Relaxed surfaces of HgY3Se2 (P-3m1)

Miller indices refer to the conventional cell with roughly a = 4.0 Å, c = 10.7 Å. A slab's termination, or an adsorbate's site, needn't be the most stable one. Unless it was free, the lattice is the bulk crystal's, which may come from another functional.

A (01-12) slab (5 Hg, 10 Se and 15 Y atoms), relaxed in r2SCAN+rVV10:
30
Lattice="4.0106 0 0 0 12.8164 0 0 0 27.1451" pbc="T T F"
Se 0 4.389 7.509
Se 0 8.436 7.552
Hg 0 12.812 7.708
Y 2.005 2.288 7.776
Y 2.005 6.412 7.905
Y 2.005 10.466 7.984
Y 0 4.174 10.515
Y 0 8.304 10.536
Se 2.005 6.247 10.644
Hg 2.005 1.907 10.71
Y 0 12.454 10.708
Se 2.005 10.352 10.767
Y 2.005 6.053 13.466
Se 0 8.133 13.494
Hg 0 3.765 13.573
Y 2.005 10.173 13.573
Y 2.005 1.477 13.679
Se 0 12.214 13.651
Hg 2.005 5.623 16.435
Y 0 7.893 16.437
Se 2.005 9.995 16.378
Se 2.005 1.283 16.501
Y 0 3.356 16.63
Y 0 12.043 16.609
Y 2.005 1.119 19.24
Y 2.005 9.88 19.161
Y 2.005 5.242 19.369
Hg 0 7.534 19.437
Se 0 3.142 19.636
Se 0 11.911 19.594

A (01-11) slab (10 Hg, 20 Se and 30 Y atoms), relaxed in r2SCAN+rVV10:
60
Lattice="4.0106 0 0 0 22.6335 0 0 0 31.8284" pbc="T T F"
Hg 0 0.305 7.765
Y 2.005 2.462 8.285
Se 0 4.463 8.487
Y 0 13.468 8.52
Se 2.005 15.483 8.594
Y 2.005 6.208 9.451
Y 0 17.299 9.527
Se 0 8.259 9.721
Se 2.005 19.345 9.721
Y 2.005 10.25 10.446
Y 0 21.307 10.435
Hg 2.005 0.945 10.814
Hg 0 12.361 11.161
Y 0 3.296 11.297
Y 2.005 14.643 11.498
Se 2.005 5.272 12.039
Se 0 16.57 12.195
Y 0 7.281 12.512
Y 2.005 18.564 12.565
Se 2.005 9.222 13.167
Se 0 20.515 13.187
Y 2.005 22.542 13.694
Y 0 11.182 13.881
Hg 0 2.135 14.125
Hg 2.005 13.423 14.27
Y 2.005 4.342 14.727
Y 0 15.621 14.893
Se 0 6.381 15.246
Se 2.005 17.672 15.361
Y 2.005 8.323 15.914
Y 0 19.64 15.914
Se 2.005 21.609 16.467
Se 0 10.266 16.582
Y 0 1.026 16.935
Y 2.005 12.304 17.102
Hg 2.005 3.224 17.558
Hg 0 14.512 17.704
Y 0 5.465 17.947
Y 2.005 16.738 18.134
Se 0 18.766 18.642
Se 2.005 7.425 18.662
Y 0 9.365 19.317
Y 2.005 20.716 19.263
Se 0 0.077 19.634
Se 2.005 11.375 19.789
Y 2.005 2.004 20.331
Y 0 13.351 20.531
Hg 0 4.286 20.667
Hg 2.005 15.702 21.014
Y 2.005 6.397 21.382
Y 0 17.974 21.393
Se 0 8.388 22.107
Se 2.005 19.936 22.107
Y 0 21.982 22.301
Y 2.005 10.439 22.377
Se 2.005 1.164 23.234
Y 0 3.179 23.308
Se 0 12.183 23.341
Y 2.005 14.185 23.543
Hg 0 16.342 24.063

A (01-11) slab (5 Hg, 10 Se and 15 Y atoms), relaxed in r2SCAN+rVV10 with the first 14 atoms held:
30
Lattice="4.0106 0 0 -2.0053 11.3168 0 0 0 31.3255" pbc="T T F"
Se 2.005 5.294 12.025
Y 0 7.257 12.609
Se 2.005 9.221 13.192
Y 0 11.236 13.758
Hg 0 2.132 14.261
Y 2.005 4.345 14.764
Se 0 6.36 15.331
Y 2.005 8.323 15.914
Se 0 10.287 16.498
Y 0 0.985 17.064
Hg 2.005 3.198 17.567
Y 0 5.411 18.07
Se 2.005 7.426 18.637
Y 0 9.389 19.22
Hg 0 0.243 7.691
Y 2.005 2.379 8.339
Se 0 4.37 8.534
Y 2.005 6.147 9.433
Se 0 8.145 9.777
Y 2.005 10.111 10.459
Hg 2.005 0.998 10.924
Y 0 3.273 11.397
Se 0 0.071 19.723
Y 2.005 2.054 20.392
Hg 0 4.356 20.866
Y 2.005 6.522 21.388
Se 0 8.52 22.078
Y 2.005 10.58 22.343
Se 2.005 1.065 23.273
Y 0 3.065 23.409

A (11-25) slab (16 Hg, 32 Se and 48 Y atoms), relaxed in r2SCAN+rVV10:
96
Lattice="13.8933 0 0 3.4733 14.7152 0 0 0 27.0421" pbc="T T F"
Hg 17.06 14.507 7.841
Se 5.836 9.255 7.92
Se 12.772 9.336 7.985
Y 4.86 11.974 8.131
Y 11.837 12.046 8.22
Se 1.194 4.137 8.57
Se 8.168 4.102 8.583
Y 7.02 6.754 8.602
Y 13.936 6.799 8.612
Hg 14.313 13.52 8.769
Y 2.229 1.38 9.075
Hg 7.248 13.382 9.07
Y 9.354 1.474 9.161
Se 2.361 7.929 9.403
Se 9.343 7.912 9.385
Y 7.984 10.454 9.401
Y 14.957 10.555 9.393
Se 4.594 2.732 10.044
Y 3.371 5.312 9.995
Y 10.348 5.318 9.997
Se 11.61 2.784 10.106
Y 5.8 0.2 10.562
Y 4.631 9.204 10.639
Hg 3.309 12.04 10.595
Hg 10.165 12.048 10.561
Y 12.69 0.181 10.664
Y 11.578 9.258 10.708
Se 5.751 6.55 11.011
Se 12.718 6.601 11.037
Y 6.918 3.943 11.223
Y 13.907 3.991 11.228
Se 1.178 1.344 11.655
Se 8.129 1.343 11.664
Y 12.769 13.325 11.696
Y 5.823 13.316 11.794
Y 8.121 7.747 12.062
Y 15.103 7.799 12.117
Hg 6.882 10.501 12.202
Hg 13.903 10.571 12.18
Se 9.212 5.14 12.538
Se 2.279 5.176 12.58
Y 3.476 2.581 12.786
Y 10.425 2.566 12.783
Se 8.076 14.684 13.135
Se 14.992 14.664 13.188
Y 9.245 12.048 13.434
Hg 10.35 9.229 13.542
Hg 3.543 9.27 13.5
Y 16.225 12.067 13.452
Y 11.561 6.432 13.59
Y 4.648 6.451 13.608
Se 5.817 3.815 13.907
Se 12.795 3.835 13.855
Y 6.944 1.203 14.256
Y 13.888 1.218 14.259
Se 11.614 13.324 14.462
Se 4.682 13.359 14.505
Hg 7.012 7.998 14.84
Hg 13.883 7.928 14.862
Y 12.683 10.701 14.925
Y 5.772 10.753 14.98
Y 8.071 5.183 15.248
Y 15.017 5.174 15.346
Se 2.291 2.441 15.378
Se 9.241 2.44 15.387
Y 13.88 14.509 15.814
Y 6.975 14.556 15.819
Se 8.142 11.949 16.031
Se 15.068 11.899 16.005
Y 2.316 9.242 16.334
Y 11.623 3.603 16.378
Hg 10.584 6.46 16.447
Y 9.262 9.296 16.403
Y 4.62 3.585 16.48
Hg 3.729 6.452 16.481
Se 12.703 1.001 16.936
Se 5.826 1.052 16.998
Y 3.545 13.181 17.045
Y 10.522 13.187 17.047
Y 12.83 7.945 17.649
Y 5.909 8.045 17.641
Se 11.533 10.57 17.639
Se 4.55 10.587 17.657
Y 1.066 2.311 17.881
Y 8.191 2.405 17.967
Hg 6.645 5.118 17.972
Hg 13.474 4.98 18.273
Y 6.873 11.745 18.441
Y 13.851 11.701 18.43
Se 5.726 14.398 18.459
Se 12.7 14.362 18.472
Y 2.057 6.454 18.822
Y 9.034 6.526 18.911
Se 8.057 9.245 19.122
Se 15.014 9.163 19.057
Hg 10.727 3.993 19.201

A (01-13) slab (5 Hg, 10 Se and 15 Y atoms), relaxed in r2SCAN+rVV10 with the first 11 atoms held:
30
Lattice="4.0106 0 0 -2.0053 14.986 0 0 0 27.4009" pbc="T T F"
Hg 0 0 11.737
Y 0 12.778 12.262
Se 2.005 10.72 12.643
Y 0 8.701 12.985
Se 2.005 6.681 13.328
Y 0 4.623 13.709
Hg 2.005 2.415 14.233
Y 0 0.207 14.758
Se 0 13.135 15.139
Y 2.005 11.116 15.482
Se 0 9.096 15.824
Se 2.005 5.716 7.667
Y 0 3.878 8.141
Se 2.005 1.795 8.176
Y 2.005 14.792 8.788
Hg 0 12.595 9.246
Y 2.005 10.383 9.888
Se 0 8.339 10.063
Y 2.005 6.317 10.424
Se 0 4.263 10.869
Y 2.005 2.174 11.183
Y 2.005 7.044 16.206
Hg 0 4.753 16.695
Y 2.005 2.576 17.276
Se 0 0.554 17.79
Y 0 13.523 17.835
Se 2.005 11.594 18.477
Y 0 9.555 18.558
Hg 2.005 7.369 19.266
Y 0 5.219 19.563

A (01-15) slab (18 Hg, 36 Se and 54 Y atoms), relaxed in r2SCAN+rVV10:
108
Lattice="8.0213 0 0 -2.0053 20.4354 0 0 0 31.7757" pbc="T T F"
Hg 0.006 0.01 7.667
Se 0 13.4 7.766
Se 4.01 13.398 7.764
Hg 2.149 1.782 8.562
Hg 5.908 1.79 8.601
Y 2.005 11.738 8.691
Y 6.015 11.741 8.691
Y 0.029 3.909 8.966
Y 4.024 4.081 8.98
Y -0.011 18.615 8.956
Y 4.022 18.624 8.958
Se -0.001 9.736 9.265
Se 4.01 9.735 9.268
Se 2.007 16.62 9.419
Se 6.015 16.621 9.476
Y 0.006 14.736 10.248
Y 4.005 14.734 10.246
Y 2.002 7.933 10.386
Y 6.017 7.938 10.391
Y 4.009 0.83 10.697
Y 0.007 0.857 10.685
Hg -0.006 5.869 11.146
Hg 4.009 5.915 11.232
Se 2.003 12.847 11.22
Se 6.018 12.849 11.219
Se -0.003 19.448 11.596
Se 4.017 19.453 11.597
Y -0.001 10.881 12.018
Y 4.012 10.896 12.018
Y 1.998 3.786 12.235
Y 6.026 3.783 12.236
Y 2.008 17.583 12.224
Y 6.016 17.582 12.25
Se 0.004 15.677 13.004
Se 4.008 15.675 13.003
Hg 2.014 8.987 13.208
Hg 6.009 8.99 13.214
Se 0 1.963 13.301
Se 4.011 1.985 13.29
Y 2.005 13.792 13.984
Y 6.017 13.798 13.975
Y 0.001 6.872 14.051
Y 4.012 6.872 14.104
Y 2.019 0.127 14.151
Y 6.002 0.127 14.153
Se 2.001 4.934 14.946
Se 6.02 4.933 14.946
Hg -0.004 11.728 14.913
Hg 4.015 11.733 14.92
Se 6.017 18.681 14.944
Se 2.004 18.678 14.956
Y 0.001 16.769 15.684
Y 4.01 16.772 15.679
Y 0 3.069 15.892
Y 4.01 3.061 15.883
Y 2.004 9.797 16.092
Y 6.017 9.793 16.097
Se 2.009 1.196 16.83
Se 6.012 1.198 16.83
Se 0.001 7.887 16.82
Se 4.01 7.885 16.832
Hg 2.009 14.837 16.863
Hg 6.012 14.833 16.856
Y 1.992 6.003 17.625
Y 6.03 6.004 17.623
Y 2.005 19.694 17.725
Y 6.015 19.694 17.672
Y 0.001 12.774 17.792
Y 4.01 12.767 17.801
Se 0 4.146 18.485
Se 4.011 4.168 18.474
Hg -0.009 17.579 18.568
Hg 4.018 17.576 18.562
Se 2.001 10.889 18.771
Se 6.019 10.891 18.773
Y 2.013 2.345 19.541
Y 6.005 2.347 19.54
Y 4.011 8.984 19.526
Y -0.002 8.982 19.552
Y 2.006 15.684 19.758
Y 6.015 15.67 19.758
Se 2.009 7.117 20.179
Se 6.01 7.113 20.178
Hg 0.001 0.215 20.544
Hg 4.017 0.261 20.63
Se 0.002 13.719 20.556
Se 4.008 13.716 20.557
Y 0.002 5.301 21.079
Y 4.004 5.273 21.091
Y 0.003 18.633 21.39
Y 4.01 18.628 21.385
Y 1.999 11.83 21.527
Y 6.022 11.832 21.53
Se 4.012 9.944 22.299
Se -0.002 9.946 22.357
Se 2.006 16.829 22.511
Se 6.016 16.831 22.508
Y -0.013 2.049 22.796
Y 3.982 2.221 22.81
Y 6.005 7.942 22.818
Y 2.016 7.951 22.82
Y 0 14.827 23.085
Y 4.011 14.825 23.085
Hg 1.862 4.348 23.214
Hg 6.124 4.34 23.175
Se 2.005 13.166 24.01
Se 6.017 13.167 24.012
Hg 4.005 6.121 24.108

A (02-21) slab (14 Hg, 28 Se and 42 Y atoms), relaxed in r2SCAN+rVV10 with the first 30 atoms held:
84
Lattice="4.0106 0 0 0 43.6387 0 0 0 27.3514" pbc="T T F"
Se 2.005 4.57 11.944
Se 0 26.389 11.944
Hg 0 11.739 11.961
Se 2.005 18.908 11.978
Hg 2.005 33.558 11.961
Se 0 40.727 11.978
Y 0 6.422 12.818
Y 2.005 13.85 12.794
Y 0 20.814 12.843
Y 2.005 28.242 12.818
Y 0 35.669 12.794
Y 2.005 42.634 12.843
Hg 0 1.106 13.676
Se 2.005 8.275 13.692
Se 0 15.756 13.659
Hg 2.005 22.925 13.676
Se 0 30.094 13.692
Se 2.005 37.575 13.659
Y 2.005 3.217 14.508
Y 2.005 17.609 14.533
Y 0 25.036 14.508
Y 0 39.428 14.533
Y 0 10.181 14.558
Y 2.005 32 14.558
Se 0 5.123 15.373
Hg 2.005 12.292 15.39
Se 0 19.461 15.407
Se 2.005 26.942 15.373
Hg 0 34.111 15.39
Se 2.005 41.28 15.407
Y 2.005 2.136 7.923
Y 0 23.975 7.942
Y 0 38.056 7.858
Se 2.005 25.94 8.344
Se 0 4.091 8.356
Se 2.005 40.11 8.399
Hg 2.005 11.383 8.573
Se 0 18.473 8.583
Hg 0 33.197 8.587
Y 2.005 20.23 9.356
Y 2.005 35.319 9.403
Y 0 41.995 9.381
Y 2.005 5.774 9.502
Y 0 27.61 9.5
Y 0 13.384 9.567
Se 0 7.716 10.146
Se 2.005 15.264 10.143
Se 2.005 29.551 10.141
Hg 2.005 0.44 10.223
Hg 0 22.341 10.31
Se 0 37.048 10.384
Y 0 17.075 10.99
Y 0 2.64 11.06
Y 2.005 9.582 11.119
Y 2.005 24.508 11.057
Y 0 31.401 11.129
Y 2.005 38.878 11.074
Y 0 14.449 16.232
Y 2.005 36.269 16.222
Y 2.005 21.391 16.292
Y 0 28.792 16.278
Y 0 43.162 16.295
Y 2.005 6.956 16.361
Hg 2.005 1.69 17.041
Se 2.005 30.621 16.968
Hg 0 23.591 17.128
Se 0 8.767 17.208
Se 2.005 16.315 17.205
Se 0 38.118 17.21
Y 2.005 10.647 17.784
Y 0 18.257 17.85
Y 0 32.35 17.948
Y 2.005 40.059 17.851
Y 0 3.801 17.995
Y 2.005 25.674 17.97
Se 2.005 5.558 18.768
Hg 0 12.648 18.778
Hg 2.005 34.472 18.764
Se 2.005 19.94 18.995
Se 0 27.56 18.952
Se 0 41.73 19.008
Y 2.005 0.056 19.409
Y 0 21.895 19.429
Y 2.005 29.614 19.493

A (11-25) slab (8 Hg, 16 Se and 24 Y atoms), relaxed in r2SCAN+rVV10 with the first 18 atoms held:
48
Lattice="6.9466 0 0 3.4733 14.7152 0 0 0 26.904" pbc="T T F"
Y 6.947 3.942 11.319
Se 1.158 1.339 11.636
Y 5.789 13.411 11.915
Hg 6.947 10.616 12.053
Y 8.104 7.821 12.191
Se 2.316 5.178 12.471
Y 3.473 2.575 12.787
Se 8.104 14.687 13.104
Y 9.262 12.044 13.383
Hg 3.473 9.25 13.521
Y 4.631 6.455 13.659
Se 5.789 3.812 13.938
Y 6.947 1.209 14.255
Se 4.631 13.321 14.571
Y 5.789 10.678 14.851
Hg 6.947 7.883 14.989
Y 8.104 5.089 15.127
Se 2.316 2.446 15.406
Hg 10.247 14.519 7.814
Se 5.882 9.272 7.97
Y 5.005 12.009 8.191
Se 1.198 4.118 8.631
Y 7.008 6.761 8.638
Hg 7.494 13.497 8.654
Y 2.307 1.389 9.076
Y 8.091 10.538 9.338
Se 2.367 7.919 9.466
Y 3.429 5.315 9.95
Se 4.628 2.761 10.088
Y 5.754 0.191 10.586
Hg 3.371 12.051 10.577
Y 4.647 9.234 10.681
Se 5.777 6.572 11.068
Y 6.95 14.543 15.767
Se 8.114 11.93 15.966
Hg 3.581 6.529 16.446
Y 2.31 9.311 16.361
Y 4.634 3.681 16.518
Se 5.747 1.047 16.965
Y 3.511 13.182 17.098
Se 4.604 10.581 17.578
Y 5.849 7.965 17.717
Y 1.117 2.266 17.876
Hg 6.841 5.063 17.979
Y 6.911 11.743 18.408
Se 5.745 14.368 18.453
Y 2.164 6.584 18.946
Se 8.055 9.223 19.098

A (01-14) slab (5 Hg, 10 Se and 15 Y atoms), relaxed in r2SCAN+rVV10:
30
Lattice="4.0106 0 0 0 17.5792 0 0 0 25.4782" pbc="T T F"
Se 2.005 10.591 7.742
Y 2.005 2.081 7.999
Y 0 8.84 8.459
Hg 0 0.012 8.615
Se 2.005 6.782 8.803
Y 2.005 15.524 9.601
Y 0 4.876 9.711
Se 0 13.54 9.859
Y 2.005 11.57 10.388
Hg 2.005 2.923 10.843
Se 0 9.585 11.113
Y 0 0.679 11.577
Y 2.005 7.544 11.67
Se 2.005 16.291 12.304
Hg 0 5.49 12.739
Y 0 14.28 12.739
Se 2.005 12.269 13.175
Y 2.005 3.436 13.809
Y 0 10.301 13.901
Se 0 1.395 14.365
Hg 2.005 8.057 14.635
Y 2.005 16.99 15.09
Se 0 15.019 15.619
Y 0 6.104 15.767
Y 2.005 13.036 15.877
Se 2.005 4.199 16.675
Hg 0 10.969 16.863
Y 0 2.141 17.02
Y 2.005 8.899 17.479
Se 2.005 0.389 17.736

A (01-13) slab (10 Hg, 20 Se and 30 Y atoms), relaxed in r2SCAN+rVV10 with the first 22 atoms held:
60
Lattice="4.0106 0 0 0 29.972 0 0 0 27.7815" pbc="T T F"
Hg 0 0 12.118
Hg 2.005 14.986 12.118
Y 0 12.778 12.643
Y 2.005 27.764 12.643
Se 2.005 10.72 13.023
Se 0 25.706 13.023
Y 0 8.701 13.366
Y 2.005 23.687 13.366
Se 2.005 6.681 13.709
Se 0 21.667 13.709
Y 0 4.623 14.089
Y 2.005 19.609 14.089
Hg 2.005 2.415 14.614
Hg 0 17.401 14.614
Y 0 0.207 15.139
Y 2.005 15.193 15.139
Se 0 13.135 15.52
Se 2.005 28.121 15.52
Y 2.005 11.116 15.862
Y 0 26.102 15.862
Se 0 9.096 16.205
Se 2.005 24.082 16.205
Se 2.005 5.852 7.838
Y 0 7.925 7.945
Se 0 20.696 8.052
Se 2.005 1.88 8.519
Y 2.005 18.859 8.529
Y 0 3.926 8.559
Se 0 16.77 8.559
Y 2.005 14.774 9.182
Y 0 29.86 9.151
Hg 0 12.541 9.586
Hg 2.005 27.647 9.631
Y 2.005 10.293 10.116
Y 0 25.412 10.258
Se 2.005 23.349 10.442
Se 0 8.299 10.643
Y 2.005 6.284 10.787
Y 0 21.304 10.809
Se 0 4.267 11.287
Se 2.005 19.254 11.254
Y 2.005 2.197 11.53
Y 0 17.155 11.552
Y 0 21.988 16.474
Y 2.005 7.02 16.648
Hg 0 4.647 17.064
Y 0 17.825 17.487
Y 2.005 2.488 17.655
Hg 2.005 20.144 17.88
Se 2.005 15.778 18.109
Se 0 0.462 18.186
Y 0 13.732 18.186
Y 2.005 28.394 18.23
Se 2.005 11.778 18.821
Y 0 9.734 18.937
Y 2.005 24.429 18.922
Se 0 26.465 18.884
Hg 0 22.152 19.431
Hg 2.005 7.574 19.626
Y 0 5.437 19.844

A (11-24) slab (14 Hg, 28 Se and 42 Y atoms), relaxed in r2SCAN+rVV10:
84
Lattice="13.4293 0 0 0 13.8933 0 0 0 26.5582" pbc="T T F"
Hg 13.373 0.335 7.926
Y 6.794 13.862 7.903
Se 3.995 5.561 8.176
Se 4.216 12.716 8.207
Y 10.671 12.827 8.444
Y 10.868 5.533 8.531
Se 8.088 11.514 8.524
Se 8.177 4.728 8.626
Hg 12.251 2.977 8.969
Y 1.546 4.447 8.989
Y 1.593 11.692 8.963
Hg 12.241 10.351 9.197
Y 5.62 3.578 9.283
Y 5.56 10.496 9.403
Y 9.315 2.267 9.475
Se 2.964 9.28 9.681
Y 9.405 9.342 9.791
Se 3.066 2.282 9.866
Se 6.864 8.04 10.054
Se 6.818 1.167 10.361
Y 0.44 8.124 10.438
Y 4.306 6.923 10.627
Y 0.498 1.229 10.719
Hg 11.071 7.151 10.871
Y 4.305 13.873 10.886
Hg 11.046 0.346 11.025
Y 8.284 12.741 11.251
Se 1.766 5.774 11.448
Y 8.363 5.796 11.372
Se 1.743 12.725 11.538
Y 12.532 4.6 11.872
Se 5.708 4.683 11.904
Se 5.692 11.614 11.931
Y 12.448 11.65 11.946
Hg 9.868 3.283 12.343
Y 3.131 10.412 12.423
Y 3.159 3.485 12.507
Hg 9.743 10.402 12.563
Y 6.98 9.197 12.712
Y 7.032 2.301 12.905
Se 0.559 9.304 13.023
Se 0.608 2.426 13.263
Se 4.437 7.994 13.295
Se 4.485 1.116 13.535
Y 11.443 8.119 13.654
Y 11.494 1.223 13.846
Hg 8.732 0.018 13.995
Y 1.913 0.008 14.135
Y 1.886 6.935 14.051
Hg 8.607 7.137 14.215
Y 6.026 12.664 14.612
Se 12.783 12.699 14.627
Se 12.766 5.737 14.654
Y 5.943 5.82 14.686
Se 3.302 11.588 15.02
Se 3.279 4.646 15.11
Y 10.111 4.624 15.186
Y 10.191 11.572 15.307
Hg 7.428 10.074 15.533
Hg 7.404 3.269 15.687
Y 0.74 10.44 15.672
Y 4.547 9.191 15.839
Y 0.739 3.497 15.932
Y 4.605 2.296 16.12
Se 11.656 9.253 16.198
Se 11.61 2.38 16.504
Se 1.979 8.138 16.692
Y 9.069 1.078 16.767
Se 2.081 1.14 16.877
Y 9.159 8.153 17.083
Y 12.914 13.817 17.156
Y 12.855 6.842 17.275
Hg 6.233 0.069 17.362
Y 3.499 5.973 17.57
Hg 6.223 7.443 17.589
Y 3.452 12.622 17.595
Se 10.297 5.692 17.932
Y 7.607 4.887 18.027
Se 10.386 12.8 18.034
Y 7.803 11.487 18.114
Se 1.05 4.859 18.382
Se 0.829 11.597 18.351
Hg 5.101 10.085 18.632
Y 11.68 10.451 18.655

A (01-15) slab (6 Hg, 12 Se and 18 Y atoms), relaxed in r2SCAN+rVV10 with the first 15 atoms held:
36
Lattice="4.0106 0 0 -2.0053 20.4354 0 0 0 26.1942" pbc="T T F"
Se 2.005 12.771 11.222
Hg 0 5.903 11.311
Se 0 19.471 11.401
Y 0 10.868 12.094
Y 2.005 17.597 12.227
Y 2.005 3.891 12.36
Hg 2.005 8.855 13.142
Se 0 15.723 13.052
Se 0 1.988 13.231
Y 2.005 13.819 13.924
Y 2.005 0.113 14.057
Y 0 6.843 14.19
Se 2.005 18.674 14.883
Hg 0 11.807 14.973
Se 2.005 4.94 15.062
Hg 2.005 20.406 7.749
Se 0 13.379 7.787
Hg 2.005 2.081 8.559
Y 2.005 11.717 8.685
Y 0 18.423 8.841
Y 0 4.216 8.961
Se 0 9.712 9.292
Se 2.005 16.523 9.467
Y 2.005 7.898 10.338
Y 0 14.663 10.313
Y 0 0.963 10.634
Y 0 16.837 15.766
Y 0 3.026 15.959
Y 2.005 9.809 16.021
Se 2.005 1.145 16.811
Hg 2.005 14.825 16.858
Se 0 7.945 16.998
Y 2.005 19.622 17.414
Y 2.005 5.959 17.609
Y 0 12.805 17.707
Se 0 4.284 18.5

A (11-22) slab (6 Hg, 12 Se and 18 Y atoms), relaxed in r2SCAN+rVV10:
36
Lattice="6.9466 0 0 0 11.4931 0 0 0 26.0583" pbc="T T F"
Se 4.775 2.151 7.71
Y 1.005 7.399 7.856
Hg 3.436 9.267 8.447
Y 6.909 3.711 8.501
Se 2.364 5.217 8.842
Y 5.712 11.363 9.04
Y 4.738 6.758 9.464
Se 1.159 1.386 9.56
Y 3.482 2.955 10.106
Hg 6.856 8.813 10.114
Se 5.789 4.526 10.894
Y 2.259 10.565 10.917
Y 1.136 6.282 11.434
Se 4.601 0.676 11.497
Hg 3.558 8.007 11.967
Y 0 2.223 12.09
Se 2.311 3.844 12.626
Y 5.819 9.832 12.742
Y 4.601 5.457 13.316
Se 1.162 11.445 13.433
Y 3.473 1.573 13.968
Hg 6.862 7.282 14.092
Se 5.819 3.12 14.562
Y 2.337 9.007 14.625
Y 1.214 4.723 15.142
Se 4.631 10.763 15.164
Hg 3.564 6.476 15.945
Y 6.938 0.841 15.952
Se 2.314 2.41 16.499
Y 5.682 8.531 16.595
Y 4.708 3.926 17.019
Se 1.109 10.072 17.216
Y 3.511 0.084 17.557
Hg 0.038 6.021 17.612
Y 2.468 7.889 18.202
Se 5.644 1.644 18.348

A (10-11) slab (10 Hg, 20 Se and 30 Y atoms), relaxed in r2SCAN+rVV10:
60
Lattice="4.0106 0 0 0 22.6335 0 0 0 31.8284" pbc="T T F"
Se 2.005 3.99 7.714
Se 0 15.053 7.716
Hg 0 0.005 7.825
Y 0 5.172 9.188
Y 2.005 16.32 9.171
Y 2.005 1.696 9.309
Y 2.005 8.742 9.31
Y 0 19.922 9.272
Y 0 12.883 9.434
Hg 0 10.262 10.818
Hg 2.005 21.584 10.796
Se 2.005 6.434 10.943
Se 0 17.622 10.896
Se 0 2.906 10.98
Se 2.005 14.109 11.013
Y 2.005 18.991 12.527
Y 0 0.425 12.573
Y 2.005 4.123 12.606
Y 0 7.742 12.629
Y 0 15.354 12.602
Y 2.005 11.661 12.686
Se 2.005 1.76 14.238
Se 2.005 16.619 14.207
Hg 0 20.494 14.229
Se 0 5.34 14.264
Se 0 13.024 14.296
Hg 2.005 9.158 14.389
Y 0 17.915 15.805
Y 0 2.993 15.914
Y 2.005 6.582 15.93
Y 2.005 14.31 15.914
Y 2.005 22.038 15.898
Y 0 10.705 16.023
Hg 2.005 19.463 17.439
Se 0 15.596 17.533
Se 0 0.647 17.564
Se 2.005 4.227 17.59
Hg 0 8.126 17.599
Se 2.005 12.001 17.622
Y 2.005 16.96 19.143
Y 2.005 1.864 19.222
Y 0 13.266 19.227
Y 0 20.878 19.199
Y 0 5.562 19.255
Y 2.005 9.629 19.302
Se 0 3.081 20.848
Se 2.005 14.511 20.815
Se 0 10.998 20.933
Se 2.005 22.187 20.886
Hg 2.005 7.037 21.032
Hg 0 18.358 21.01
Y 0 15.738 22.394
Y 2.005 4.291 22.52
Y 2.005 19.879 22.518
Y 0 0.814 22.64
Y 0 8.698 22.556
Y 2.005 12.3 22.658
Hg 0 5.981 24.003
Se 2.005 1.996 24.115
Se 0 13.567 24.112

A (01-13) slab (10 Hg, 20 Se and 30 Y atoms), relaxed in r2SCAN+rVV10:
60
Lattice="4.0106 0 0 0 29.972 0 0 0 27.7815" pbc="T T F"
Hg 0 0.177 7.912
Se 0 25.748 8.256
Se 2.005 10.544 8.367
Y 2.005 27.801 8.392
Y 0 12.612 8.474
Se 0 21.733 8.963
Y 2.005 23.815 9.047
Se 2.005 6.568 9.147
Y 0 8.641 9.164
Y 2.005 19.723 9.728
Hg 2.005 2.213 9.771
Y 0 4.551 9.924
Hg 0 17.393 9.972
Y 2.005 15.109 10.57
Y 0 0.201 10.848
Se 2.005 28.149 11.14
Se 0 13.133 11.16
Y 0 26.136 11.202
Y 2.005 11.111 11.293
Se 2.005 24.177 11.821
Se 0 9.147 11.906
Y 0 22.137 11.886
Y 2.005 7.108 12.053
Hg 2.005 19.993 12.72
Hg 0 4.991 12.877
Y 2.005 2.692 13.012
Y 0 17.675 12.963
Se 2.005 15.591 13.505
Se 0 0.62 13.65
Y 0 13.531 13.891
Y 2.005 28.517 13.891
Se 0 26.441 14.131
Se 2.005 11.47 14.277
Y 0 9.386 14.818
Y 2.005 24.37 14.77
Hg 0 22.07 14.904
Hg 2.005 7.068 15.061
Y 2.005 19.953 15.728
Y 0 4.924 15.895
Se 0 17.915 15.875
Se 2.005 2.884 15.96
Y 2.005 15.95 16.488
Y 0 0.926 16.58
Se 0 13.928 16.621
Se 2.005 28.884 16.641
Y 0 26.86 16.934
Y 2.005 11.953 17.212
Hg 0 9.668 17.81
Y 0 22.51 17.858
Hg 2.005 24.848 18.011
Y 2.005 7.338 18.053
Y 0 18.42 18.617
Se 2.005 20.493 18.634
Y 2.005 3.246 18.734
Se 0 5.329 18.819
Y 0 14.449 19.307
Se 2.005 16.517 19.415
Y 2.005 29.232 19.39
Se 0 1.314 19.526
Hg 0 26.884 19.87

A (10-13) slab (10 Hg, 20 Se and 30 Y atoms), relaxed in r2SCAN+rVV10:
60
Lattice="4.0106 0 0 0 29.972 0 0 0 27.7815" pbc="T T F"
Hg 0 29.776 7.768
Se 0 23.933 8.15
Y 2.005 11.857 8.225
Y 0 26.753 8.16
Se 2.005 9.081 8.404
Y 0 21.29 9.097
Y 2.005 6.429 9.282
Se 0 18.466 9.276
Se 2.005 3.606 9.358
Y 2.005 0.739 9.825
Y 0 15.706 9.981
Hg 0 12.752 10.072
Y 2.005 24.444 10.219
Hg 2.005 27.546 10.174
Y 0 9.62 10.491
Se 2.005 21.675 10.947
Se 0 6.799 11.151
Y 2.005 18.848 11.318
Y 0 3.933 11.378
Se 0 1.113 11.852
Se 2.005 16.028 11.899
Y 0 28.267 12.305
Y 2.005 13.136 12.36
Hg 0 25.255 12.351
Hg 2.005 10.159 12.676
Y 0 22.189 12.901
Y 2.005 7.181 13.15
Se 2.005 4.28 13.429
Se 0 19.286 13.379
Y 2.005 1.455 13.891
Y 0 16.441 13.891
Se 0 13.596 14.403
Se 2.005 28.603 14.353
Y 2.005 25.702 14.631
Y 0 10.693 14.881
Hg 2.005 22.724 15.106
Hg 0 7.628 15.43
Y 2.005 19.747 15.422
Y 0 4.616 15.476
Se 0 1.798 15.93
Se 2.005 16.855 15.883
Y 0 28.95 16.404
Y 2.005 14.035 16.463
Se 0 26.084 16.631
Se 2.005 11.208 16.834
Y 0 23.263 17.291
Hg 2.005 5.337 17.607
Y 2.005 8.439 17.563
Hg 0 20.13 17.71
Y 0 17.177 17.801
Y 2.005 2.172 17.957
Se 2.005 29.277 18.424
Se 0 14.417 18.506
Y 2.005 26.454 18.499
Y 0 11.592 18.685
Se 2.005 23.802 19.378
Y 0 6.13 19.621
Se 0 8.95 19.632
Y 2.005 21.026 19.556
Hg 0 3.107 20.014
